Relaxed structures from a DFT study of N on O's site in amorphous InGaZnO4 of low density (4.75 g/cm³)

They can include metastable forms and reference structures, such as a clean host or a free molecule. Learned potentials proposed many of the starting structures, and made any amorphous part.

A periodic cell (Ga24In24NO95Zn24, charge +1), relaxed in r2SCAN:
168
Lattice="13.6523 0 0 0 13.6523 0 0 0 13.6523" pbc="T T T"
In 10.977 9.622 0.001
O 0.567 0.527 0.096
In 5.652 2.59 0.066
Zn 7.863 5.095 0.146
O 6.159 0.618 0.387
O 11.373 7.658 0.4
In 12.749 12.8 0.427
O 9.735 4.954 0.637
O 1.907 6.267 0.577
O 12.584 10.72 0.637
O 8.872 9.655 0.73
In 2.063 1.771 0.814
O 7.584 7.008 1.002
In 5.417 7.726 1.092
O 6.591 4.061 1.174
Ga 0.609 5.092 1.153
Zn 9.413 13.501 1.217
Ga 7.477 10.8 1.294
O 3.573 8.723 1.367
O 4.076 2.08 1.558
O 0.469 8.535 1.644
O 1.603 3.632 1.661
Ga 2.078 7.711 1.714
O 11.275 13.576 1.673
Zn 4.978 0.204 1.85
O 3.74 12.435 2.097
O 6.142 9.834 2.179
Ga 0 10.287 2.204
O 8.259 12.116 2.233
In 12.28 7.593 2.305
Ga 9.866 4.877 2.45
In 4.046 10.418 2.464
O 13.63 12.256 2.465
O 13.349 5.785 2.598
O 8.945 1.04 2.737
Zn 8.445 7.171 2.676
O 1.737 1.256 2.899
Ga 6.402 4.445 2.925
O 1.84 10.574 2.929
Zn 10.67 1.68 3.048
O 10.441 6.63 2.957
In 1.915 12.842 3.046
In 3.138 3.259 3.243
O 10.855 3.591 3.238
O 5.581 7.336 3.169
O 8.102 5.241 3.301
O 12.306 9.484 3.291
O 6.157 0.379 3.399
O 4.582 4.823 3.361
O 2.372 6.855 3.406
Zn 12.017 12.889 3.392
Ga 7.879 13.407 3.495
Zn 6.694 8.93 3.809
Ga 4.131 6.55 3.988
O 12.201 1.106 4.103
In 0.318 2.196 4.129
O 8.472 8.148 4.272
O 6.768 3.297 4.353
In 0.718 5.945 4.409
Ga 5.835 1.738 4.538
O 1.487 3.89 4.573
O 3.85 9.864 4.566
O 4.011 2.074 4.766
Ga 2.144 10.497 4.782
O 11.467 11.835 4.893
Zn 11.309 4.115 5.038
In 10.324 7.152 5.031
O 12.444 6.899 5.138
Zn 12.405 10.056 5.121
O 2.339 12.349 5.064
O 8.254 12.86 5.211
In 7.894 4.73 5.529
O 6.399 9.475 5.628
O 9.922 5.175 5.679
O 4.03 7.163 5.723
O 0.756 9.837 5.657
Ga 9.923 12.277 5.732
O 0.69 0.951 5.811
O 12.728 3.211 5.849
Ga 4.68 8.957 5.976
Zn 7.654 8.035 6.209
O 10.434 0.442 6.251
O 5.919 1.047 6.253
In 12.389 1.137 6.399
O 0.995 5.933 6.501
O 6.911 6.259 6.532
Ga 1.787 13.324 6.531
Ga 4.213 1.772 6.626
Zn 0.715 3.966 6.701
O 9.559 8.016 6.735
O 12.189 9.413 6.964
In 7.598 0.242 7.12
In 13.01 7.378 7.113
O 9.529 11.145 7.107
N 9.562 1.09 7.289
O 4.897 3.306 7.344
O 8.052 3.651 7.291
In 2.692 7.214 7.431
Zn 7.707 10.412 7.361
O 2.958 0.783 7.468
O 3.904 9.005 7.635
In 0.588 10.203 7.738
O 0.87 12.291 7.711
Zn 9.779 3.061 7.82
O 6.904 12.112 7.898
O 0.993 8.202 8.106
Ga 6.548 3.138 8.178
O 7.04 8.776 8.16
Ga 9.928 7.577 8.43
In 11.117 10.591 8.4
O 12.368 0.906 8.482
O 0.842 3.224 8.464
O 11.549 6.663 8.486
In 6.746 6.554 8.584
Zn 4.107 4.303 8.81
O 2.89 5.717 8.804
Zn 10.397 0.487 8.92
O 7.095 1.549 8.9
O 11.172 3.683 8.935
Zn 2.013 1.605 9.033
Zn 5.239 9.133 9.108
O 8.743 6.46 9.322
O 13.034 10.729 9.332
Zn 12.798 2.597 9.405
O 6.104 4.553 9.37
O 10.076 9.122 9.431
Zn 1.35 4.902 9.488
O 10.957 12.384 9.538
In 13.222 12.783 9.511
O 3.396 2.759 9.771
Ga 11.553 5.294 9.752
In 6.456 11.994 9.844
O 5.431 7.352 9.941
O 1.029 0.396 10.243
O 13.293 5.211 10.341
O 5.075 10.576 10.387
O 9.76 0.939 10.665
In 7.828 1.483 10.854
Ga 9.273 9.739 10.947
O 7.807 10.754 10.9
Ga 8.966 6.374 11.142
O 6.603 13.481 11.245
Zn 6.194 4.318 11.292
O 13.269 2.572 11.354
O 10.634 5.66 11.353
Ga 3.081 3.081 11.499
In 10.438 12.814 11.6
O 1.923 4.584 11.701
Zn 5.69 7.097 11.749
Ga 0.459 0.984 11.917
Ga 0.06 4.271 11.888
O 9.088 8.104 11.916
O 7.437 5.777 11.971
Zn 6.097 10.262 11.979
O 10.492 10.687 11.97
O 12.494 13.241 11.965
O 7.123 2.865 12.151
O 2.269 1.767 12.41
O 4.526 3.824 12.377
O 6.334 8.627 12.932
Zn 3.168 5.535 12.965
Ga 7.057 13.079 12.989
O 8.912 13.241 13.06
Zn 11.213 5.823 13.289
O 4.755 6.46 13.254
Ga 8.079 8.288 13.44
O 13 4.882 13.453
O 6.484 11.429 13.521

A periodic cell (Ga24In24NO95Zn24, charge +1), relaxed in HSE06:
168
Lattice="13.6523 0 0 0 13.6523 0 0 0 13.6523" pbc="T T T"
O 0.625 0.48 0.115
In 5.66 2.583 0.064
Zn 7.855 5.102 0.143
O 6.156 0.62 0.386
O 11.371 7.683 0.394
In 12.751 12.829 0.48
O 9.729 4.967 0.63
O 1.874 6.282 0.563
O 8.863 9.658 0.723
O 12.535 10.752 0.67
In 2.071 1.777 0.812
O 7.566 7.019 0.986
In 5.386 7.726 1.054
O 6.583 4.055 1.169
Ga 0.605 5.088 1.156
Zn 9.412 13.493 1.246
Ga 7.466 10.798 1.298
O 3.554 8.728 1.355
O 4.072 2.071 1.556
O 1.623 3.638 1.636
O 0.45 8.552 1.621
Ga 2.052 7.723 1.697
O 11.282 13.619 1.708
Zn 4.989 0.202 1.867
O 3.748 12.421 2.1
O 6.123 9.828 2.158
Ga 13.633 10.291 2.205
O 8.242 12.108 2.247
In 12.275 7.601 2.291
Ga 9.864 4.877 2.439
In 4.034 10.407 2.458
O 13.627 12.262 2.485
O 13.349 5.803 2.592
Zn 8.46 7.159 2.651
O 8.957 1.018 2.777
O 1.736 1.252 2.898
Ga 6.397 4.447 2.917
O 10.45 6.625 2.946
O 1.823 10.583 2.908
Zn 10.697 1.684 3.001
In 1.921 12.842 3.013
O 5.54 7.308 3.11
In 3.14 3.244 3.235
O 10.865 3.594 3.203
O 8.101 5.234 3.282
O 12.317 9.466 3.305
O 6.174 0.385 3.415
O 4.572 4.804 3.351
O 2.346 6.845 3.377
Zn 12.03 12.908 3.428
Ga 7.888 13.391 3.525
Zn 6.669 8.88 3.774
Ga 4.102 6.531 3.951
O 12.212 1.127 4.126
In 0.342 2.173 4.154
O 8.471 8.133 4.251
O 6.763 3.318 4.358
In 0.712 5.93 4.397
Ga 5.852 1.749 4.544
O 1.479 3.88 4.529
O 3.811 9.862 4.545
O 4.03 2.08 4.767
Ga 2.124 10.522 4.758
O 11.456 11.835 4.905
Zn 11.315 4.124 4.996
In 10.304 7.144 5.018
O 2.325 12.369 5.033
Zn 12.404 10.069 5.136
O 12.421 6.882 5.151
O 8.271 12.855 5.242
In 7.891 4.742 5.529
O 9.911 5.17 5.636
O 6.339 9.396 5.57
O 3.982 7.137 5.686
O 0.752 9.873 5.656
O 0.678 0.951 5.84
Ga 9.939 12.291 5.771
O 12.717 3.225 5.858
Ga 4.636 8.926 5.937
Zn 7.642 8.075 6.207
O 10.432 0.463 6.28
O 5.94 1.051 6.255
In 12.379 1.172 6.401
O 0.978 5.922 6.476
O 6.931 6.267 6.544
Ga 1.798 13.324 6.517
Ga 4.228 1.764 6.621
Zn 0.675 3.98 6.734
O 9.562 8.015 6.725
O 12.209 9.412 6.99
In 7.607 0.255 7.138
In 12.996 7.375 7.103
O 9.611 11.188 7.183
N 9.577 1.064 7.318
O 8.053 3.647 7.273
O 4.902 3.291 7.352
In 2.685 7.183 7.412
O 2.967 0.781 7.456
O 3.886 8.97 7.606
Zn 7.841 10.44 7.551
In 0.623 10.178 7.732
O 0.925 12.265 7.704
Zn 9.762 3.039 7.847
O 6.961 12.139 7.96
O 0.995 8.178 8.067
Ga 6.556 3.152 8.174
O 7.053 8.81 8.151
Ga 9.935 7.59 8.421
O 12.395 0.901 8.467
O 0.835 3.221 8.486
O 11.549 6.668 8.491
In 11.189 10.579 8.457
In 6.759 6.566 8.576
Zn 4.113 4.294 8.812
O 2.88 5.698 8.779
Zn 10.437 0.443 8.935
O 7.111 1.574 8.907
Zn 2.022 1.6 9.04
O 11.16 3.683 8.956
Zn 5.219 9.143 9.079
O 8.741 6.49 9.32
O 13.111 10.723 9.337
Zn 12.79 2.593 9.424
O 6.111 4.562 9.363
O 10.069 9.139 9.426
Zn 1.359 4.887 9.521
In 13.287 12.777 9.451
O 11.062 12.378 9.584
O 3.388 2.763 9.785
Ga 11.549 5.297 9.757
O 5.442 7.362 9.91
In 6.411 12.014 9.869
O 1.024 0.385 10.264
O 13.282 5.196 10.356
O 5.047 10.587 10.377
O 9.742 0.896 10.661
In 7.833 1.476 10.851
Ga 9.254 9.744 10.947
O 7.774 10.728 10.853
Ga 8.956 6.386 11.136
Zn 6.207 4.295 11.285
O 10.621 5.677 11.345
O 6.613 13.487 11.258
O 13.265 2.553 11.377
Ga 3.086 3.075 11.513
In 10.468 12.825 11.628
O 1.916 4.575 11.692
Zn 5.697 7.112 11.723
Ga 0.447 0.962 11.943
Ga 0.051 4.254 11.897
O 9.063 8.112 11.91
O 7.431 5.777 11.955
Zn 6.079 10.272 11.975
O 10.464 10.691 11.973
O 7.135 2.846 12.147
O 12.47 13.281 12.069
O 2.252 1.778 12.417
O 4.54 3.796 12.373
Zn 3.127 5.574 12.937
O 6.321 8.632 12.92
Ga 7.074 13.089 13.001
O 8.927 13.236 13.079
O 4.72 6.485 13.209
Zn 11.213 5.832 13.283
Ga 8.062 8.3 13.435
O 12.998 4.873 13.457
O 6.505 11.435 13.51
In 10.967 9.637 13.65

A periodic cell (Ga24In24NO95Zn24, net moment 1 μB), relaxed in r2SCAN:
168
Lattice="13.6523 0 0 0 13.6523 0 0 0 13.6523" pbc="T T T"
Zn 7.856 5.096 0.169
In 10.991 9.583 0.169
O 6.142 0.533 0.274
In 12.782 12.783 0.298
O 9.736 5.056 0.604
O 1.737 6.485 0.631
O 11.489 7.674 0.626
O 12.661 10.713 0.619
In 2.07 1.823 0.787
O 8.835 9.582 0.81
O 7.531 6.975 1.063
Zn 9.433 13.468 1.101
O 6.684 3.929 1.151
Ga 0.593 5.149 1.203
In 5.363 7.714 1.179
Ga 7.459 10.777 1.294
O 4.13 2.056 1.475
O 1.783 3.761 1.472
O 3.532 8.742 1.487
O 11.305 13.59 1.543
Zn 4.974 0.177 1.76
Ga 2.045 7.735 1.937
O 0.453 8.583 2.038
O 3.724 12.449 2.094
O 8.336 12.084 2.156
O 6.119 9.904 2.251
Ga 13.605 10.381 2.274
Ga 9.845 4.935 2.409
O 13.603 12.337 2.429
O 8.985 1.015 2.613
In 12.293 7.606 2.614
In 4.021 10.45 2.553
O 13.377 5.763 2.71
Zn 8.385 7.175 2.737
O 1.699 1.3 2.842
Zn 10.738 1.688 2.775
Ga 6.482 4.336 2.896
O 10.383 6.635 3.038
O 1.818 10.683 3.014
In 1.896 12.906 3.012
In 3.304 3.259 3.109
O 10.738 3.565 3.1
O 5.562 7.425 3.246
O 6.185 0.328 3.283
O 4.731 4.83 3.346
O 8.093 5.221 3.325
O 12.137 9.744 3.302
Zn 12.04 13.015 3.348
Ga 7.917 13.398 3.374
O 2.428 6.711 3.472
Zn 6.689 8.99 3.855
O 12.234 1.258 3.959
Ga 4.181 6.515 4.057
In 0.402 2.264 4.239
O 6.848 3.168 4.311
O 1.842 3.78 4.424
O 8.398 8.111 4.358
Ga 5.886 1.623 4.492
In 0.795 5.598 4.516
O 4.087 2.006 4.68
O 3.822 10.019 4.683
Zn 11.14 3.791 4.938
Ga 2.099 10.639 4.871
In 10.239 7.099 5.123
O 12.312 7.434 5.055
Zn 12.543 9.55 5.132
O 2.143 12.509 5.09
O 8.151 12.868 5.11
O 13.057 3.989 5.2
O 11.416 12.543 5.164
In 7.895 4.623 5.515
O 6.369 9.457 5.689
O 9.926 5.106 5.766
O 4.063 7.192 5.768
O 0.792 9.838 5.756
Ga 9.726 12.261 5.829
O 0.354 1.075 6.031
Ga 4.622 8.987 6.025
In 11.89 0.698 6.22
O 5.911 0.966 6.223
Zn 7.545 7.868 6.228
Ga 4.213 1.785 6.539
O 0.962 6.25 6.452
N 11.353 2.695 6.57
O 6.893 6.079 6.604
Ga 1.601 13.461 6.577
O 9.439 7.866 6.847
O 9.443 10.763 6.793
O 9.709 0.124 7.037
Zn 13.222 3.277 6.977
O 12.165 9.433 7.04
In 7.563 0.145 7.1
O 8.202 3.396 7.177
In 13.022 7.417 7.153
Zn 7.573 10.265 7.18
O 2.852 0.94 7.384
O 4.978 3.217 7.377
In 2.583 7.299 7.431
Zn 10.055 3.722 7.639
O 3.852 9.028 7.685
In 0.461 10.266 7.822
O 0.952 12.308 7.827
O 6.935 11.981 7.852
Ga 6.676 3.053 8.128
O 6.941 8.653 8.171
O 0.926 8.314 8.277
In 10.878 10.527 8.344
O 11.582 6.563 8.469
Ga 9.94 7.447 8.503
O 12.188 0.632 8.566
O 0.476 3.081 8.564
Zn 4.19 4.385 8.709
O 2.863 5.707 8.689
In 6.764 6.518 8.659
O 7.209 1.432 8.827
Zn 10.288 0.129 8.863
Zn 1.919 1.716 8.95
Zn 1.361 4.706 9.247
Zn 5.169 9.023 9.169
O 11.084 3.762 9.265
O 6.205 4.464 9.306
O 12.741 10.935 9.28
O 8.76 6.335 9.404
O 10.137 8.963 9.516
Zn 12.445 2.373 9.606
O 9.978 11.96 9.591
In 13.341 12.837 9.607
O 3.026 3.122 9.717
In 6.686 11.746 9.825
Ga 11.718 5.353 9.902
O 5.409 7.239 10.04
O 1.163 0.444 10.242
O 13.481 5.277 10.384
O 5.1 10.524 10.381
O 9.941 0.91 10.57
In 7.987 1.352 10.795
Ga 9.36 9.662 11.014
O 7.768 10.462 11.042
O 6.733 13.348 11.122
Zn 6.388 4.193 11.206
Ga 9.032 6.326 11.225
O 13.313 2.587 11.43
O 10.766 5.801 11.448
Ga 3.137 3.207 11.517
In 10.409 12.67 11.54
O 12.473 13.084 11.808
Ga 0.696 1.106 11.884
Ga 0.136 4.316 11.934
Zn 5.658 6.943 11.851
O 1.981 4.582 12.027
O 7.462 5.714 11.986
O 9.108 8.031 12.022
Zn 6.007 10.148 12.013
O 7.299 2.741 12.086
O 10.516 10.588 12.11
O 4.741 3.707 12.202
O 2.442 1.775 12.389
Ga 7.051 12.989 12.899
O 6.261 8.542 13.008
O 8.902 13.22 12.958
Zn 3.043 5.68 13.166
Zn 11.295 5.927 13.386
O 4.742 6.343 13.404
O 13.005 4.891 13.492
Ga 8.032 8.249 13.481
O 6.466 11.371 13.509
O 0.627 0.507 13.645
In 5.748 2.518 13.611

A periodic cell (Ga24In24NO95Zn24, net moment 1 μB), relaxed in HSE06:
168
Lattice="13.6523 0 0 0 13.6523 0 0 0 13.6523" pbc="T T T"
Zn 7.859 5.096 0.171
In 10.992 9.586 0.151
O 6.112 0.534 0.263
In 12.786 12.786 0.291
O 9.737 5.06 0.611
O 1.717 6.485 0.636
O 11.482 7.689 0.629
O 12.641 10.724 0.619
In 2.056 1.823 0.806
O 8.833 9.583 0.813
O 7.523 6.978 1.055
Zn 9.439 13.458 1.113
O 6.683 3.92 1.151
Ga 0.584 5.147 1.216
In 5.349 7.72 1.16
Ga 7.458 10.778 1.296
O 4.114 2.062 1.482
O 1.747 3.744 1.494
O 3.526 8.747 1.489
O 11.318 13.595 1.531
Zn 4.968 0.181 1.775
Ga 2.038 7.738 1.934
O 0.448 8.585 2.023
O 3.721 12.438 2.106
O 8.329 12.082 2.161
O 6.112 9.921 2.255
Ga 13.598 10.378 2.264
Ga 9.852 4.934 2.411
O 13.61 12.326 2.423
O 9.008 0.992 2.639
In 12.29 7.616 2.612
In 4.016 10.446 2.556
O 13.383 5.783 2.723
Zn 8.391 7.159 2.729
O 1.69 1.274 2.845
Zn 10.758 1.694 2.752
Ga 6.489 4.331 2.895
O 10.391 6.63 3.042
O 1.815 10.676 3.019
In 1.896 12.889 3.011
In 3.317 3.259 3.111
O 10.748 3.566 3.088
O 5.548 7.428 3.215
O 6.204 0.344 3.281
O 4.738 4.825 3.344
O 8.1 5.208 3.32
O 12.151 9.732 3.305
Zn 12.05 13.019 3.34
Ga 7.926 13.387 3.388
O 2.431 6.698 3.453
Zn 6.68 8.989 3.852
O 12.25 1.257 3.955
Ga 4.181 6.516 4.038
In 0.416 2.246 4.242
O 6.849 3.178 4.319
O 1.849 3.762 4.41
O 8.386 8.095 4.35
Ga 5.899 1.627 4.495
In 0.814 5.572 4.507
O 4.105 2.013 4.682
O 3.819 10.024 4.68
Zn 11.162 3.811 4.923
Ga 2.1 10.642 4.871
In 10.221 7.1 5.121
O 12.272 7.455 5.08
Zn 12.56 9.543 5.141
O 2.141 12.508 5.085
O 8.153 12.854 5.121
O 13.077 3.964 5.207
O 11.403 12.562 5.169
In 7.897 4.622 5.519
O 4.056 7.196 5.744
O 6.361 9.449 5.688
O 9.925 5.101 5.754
O 0.8 9.857 5.771
Ga 9.725 12.268 5.856
O 0.361 1.058 6.028
Ga 4.616 8.984 6.018
In 11.905 0.693 6.201
O 5.921 0.957 6.218
Zn 7.532 7.863 6.227
O 0.951 6.288 6.409
Ga 4.224 1.771 6.536
N 11.37 2.674 6.567
O 6.897 6.067 6.608
Ga 1.61 13.448 6.582
O 9.429 7.853 6.844
O 9.456 10.779 6.832
O 9.688 0.131 7.049
Zn 13.248 3.247 6.984
In 7.554 0.13 7.109
In 13.018 7.43 7.15
O 12.18 9.447 7.06
O 8.204 3.411 7.181
Zn 7.576 10.268 7.2
O 2.862 0.93 7.379
O 4.983 3.197 7.38
In 2.575 7.288 7.411
Zn 10.067 3.751 7.618
O 3.839 9.007 7.671
In 0.477 10.26 7.836
O 0.971 12.298 7.836
O 6.924 11.984 7.876
Ga 6.682 3.056 8.125
O 6.926 8.644 8.162
O 0.93 8.306 8.263
In 10.908 10.527 8.369
O 11.584 6.59 8.476
Ga 9.938 7.466 8.502
O 12.206 0.625 8.571
O 0.499 3.07 8.576
O 2.855 5.687 8.643
Zn 4.191 4.371 8.706
In 6.769 6.519 8.655
O 7.205 1.434 8.818
Zn 10.307 0.13 8.865
Zn 1.945 1.704 8.968
O 11.114 3.785 9.239
Zn 5.145 9.005 9.168
O 6.21 4.462 9.301
Zn 1.369 4.701 9.272
O 12.778 10.934 9.292
O 8.756 6.356 9.402
O 10.123 8.977 9.517
Zn 12.461 2.383 9.607
O 10.046 11.966 9.603
In 13.35 12.834 9.613
O 3.044 3.114 9.74
In 6.606 11.759 9.831
Ga 11.72 5.372 9.901
O 5.411 7.222 10.028
O 1.167 0.431 10.261
O 13.477 5.274 10.397
O 5.065 10.511 10.389
O 9.911 0.9 10.57
In 7.97 1.341 10.78
Ga 9.332 9.678 11.006
O 7.74 10.476 10.993
O 6.719 13.347 11.125
Zn 6.398 4.178 11.202
Ga 9.025 6.34 11.219
O 13.323 2.585 11.443
O 10.757 5.815 11.44
Ga 3.146 3.212 11.536
In 10.4 12.679 11.548
Zn 5.679 6.958 11.845
O 12.451 13.07 11.826
Ga 0.715 1.112 11.894
Ga 0.133 4.314 11.942
O 1.98 4.588 12.01
O 7.466 5.707 11.981
O 9.077 8.044 12.011
Zn 6.005 10.159 12.018
O 7.294 2.717 12.076
O 10.474 10.592 12.119
O 4.753 3.692 12.211
O 2.438 1.794 12.415
Ga 7.048 13.001 12.902
O 6.264 8.551 13.013
O 8.896 13.222 12.965
Zn 3.007 5.742 13.126
Zn 11.294 5.932 13.382
O 4.71 6.382 13.378
O 13.006 4.891 13.496
Ga 8.03 8.255 13.488
O 6.482 11.379 13.506
O 0.636 0.499 13.644
In 5.752 2.515 13.612

A periodic cell (Ga24In24NO95Zn24, charge -1), relaxed in r2SCAN:
168
Lattice="13.6523 0 0 0 13.6523 0 0 0 13.6523" pbc="T T T"
Zn 7.873 5.1 0.191
In 11.003 9.59 0.166
O 6.133 0.538 0.272
In 12.792 12.79 0.283
O 9.75 5.075 0.618
O 1.748 6.512 0.606
O 11.531 7.689 0.599
O 12.679 10.718 0.606
In 2.064 1.836 0.799
O 8.837 9.588 0.811
O 7.526 6.984 1.06
Zn 9.45 13.486 1.1
O 6.699 3.917 1.156
Ga 0.604 5.173 1.181
In 5.365 7.717 1.187
Ga 7.465 10.784 1.294
O 1.808 3.791 1.444
O 4.136 2.065 1.469
O 3.541 8.762 1.475
O 11.314 13.575 1.52
Zn 4.979 0.195 1.775
Ga 2.058 7.744 1.929
O 0.475 8.608 2.032
O 8.339 12.1 2.143
O 3.726 12.47 2.113
O 6.12 9.931 2.259
Ga 13.619 10.402 2.267
Ga 9.877 4.97 2.434
O 13.618 12.35 2.421
O 9.013 1.017 2.628
In 12.314 7.627 2.601
In 4.021 10.466 2.554
O 13.41 5.806 2.681
Zn 8.38 7.19 2.736
O 1.695 1.326 2.848
Zn 10.741 1.738 2.821
Ga 6.517 4.34 2.906
O 10.386 6.704 2.994
O 1.831 10.701 3.02
In 1.897 12.934 3.038
In 3.336 3.267 3.096
O 10.785 3.608 3.109
O 6.211 0.356 3.277
O 4.765 4.84 3.341
O 8.106 5.244 3.304
O 5.565 7.45 3.253
O 12.152 9.769 3.293
Zn 12.046 13.038 3.334
Ga 7.934 13.401 3.378
O 2.455 6.718 3.455
O 12.268 1.267 3.917
Zn 6.688 9.02 3.86
Ga 4.199 6.515 4.059
In 0.41 2.317 4.283
O 6.883 3.182 4.332
O 8.394 8.15 4.348
O 1.924 3.789 4.436
Ga 5.918 1.638 4.503
In 0.825 5.584 4.502
O 4.112 1.992 4.656
O 3.832 10.012 4.684
Ga 2.113 10.64 4.875
Zn 11.151 3.795 4.999
O 12.313 7.477 5.043
O 13.118 4.069 5.149
In 10.241 7.159 5.092
Zn 12.563 9.558 5.124
O 2.173 12.503 5.103
O 8.128 12.838 5.104
O 11.382 12.572 5.15
In 7.957 4.619 5.547
O 9.924 5.189 5.631
O 6.371 9.449 5.702
O 4.074 7.187 5.773
O 0.804 9.845 5.762
Ga 9.708 12.251 5.836
O 0.335 1.016 5.996
Ga 4.626 8.979 6.031
In 11.846 0.743 6.191
O 5.903 0.971 6.231
Zn 7.545 7.848 6.216
O 0.98 6.303 6.427
Ga 4.187 1.781 6.513
N 11.278 2.664 6.575
O 6.891 6.068 6.603
Ga 1.579 13.443 6.581
O 9.432 7.877 6.848
O 9.44 10.739 6.79
Zn 13.071 3.327 6.97
O 12.17 9.438 7.037
In 7.521 0.103 7.116
O 9.632 0.058 7.082
In 13.014 7.411 7.144
O 8.166 3.392 7.224
Zn 7.582 10.235 7.193
O 2.835 0.938 7.368
O 4.934 3.216 7.364
In 2.574 7.31 7.432
O 3.849 9.028 7.69
Zn 10.006 3.32 7.802
In 0.458 10.26 7.832
O 6.886 11.938 7.855
O 0.975 12.288 7.854
Ga 6.623 3.034 8.124
O 6.927 8.637 8.182
O 0.912 8.311 8.295
In 10.876 10.507 8.345
O 0.453 3.095 8.511
O 11.58 6.536 8.465
Ga 9.937 7.415 8.492
O 12.197 0.597 8.629
Zn 4.16 4.386 8.704
O 2.843 5.714 8.69
In 6.756 6.501 8.657
O 7.15 1.413 8.833
Zn 10.307 0.088 8.864
Zn 1.884 1.733 8.914
Zn 1.327 4.708 9.197
Zn 5.166 9.006 9.179
O 6.168 4.453 9.306
O 12.736 10.92 9.292
O 11.061 3.691 9.385
O 8.746 6.33 9.412
O 10.136 8.936 9.512
Zn 12.472 2.344 9.607
O 9.953 11.917 9.604
In 13.351 12.818 9.642
O 3.009 3.113 9.71
In 6.673 11.721 9.833
Ga 11.697 5.318 9.898
O 5.408 7.223 10.052
O 1.192 0.436 10.237
O 13.471 5.275 10.367
O 5.08 10.507 10.394
O 9.903 0.878 10.559
In 7.956 1.332 10.783
Ga 9.358 9.655 10.999
O 7.755 10.437 11.043
O 6.712 13.324 11.129
Zn 6.395 4.193 11.201
Ga 9.031 6.325 11.229
O 13.367 2.586 11.427
O 10.767 5.815 11.447
Ga 3.144 3.22 11.505
In 10.392 12.657 11.541
O 12.455 13.05 11.806
Ga 0.767 1.122 11.874
Ga 0.149 4.327 11.916
Zn 5.667 6.93 11.863
O 1.992 4.59 12.023
O 7.466 5.703 11.997
O 9.1 8.031 12.022
Zn 5.993 10.144 12.024
O 7.286 2.728 12.076
O 10.502 10.579 12.109
O 4.744 3.725 12.199
O 2.492 1.782 12.403
Ga 7.044 12.989 12.908
O 6.256 8.541 13.013
O 8.892 13.218 12.964
Zn 3.059 5.665 13.178
Zn 11.301 5.934 13.383
O 4.755 6.334 13.422
O 13.015 4.902 13.473
Ga 8.031 8.257 13.481
O 6.46 11.369 13.513
O 0.656 0.498 13.621
In 5.744 2.527 13.608
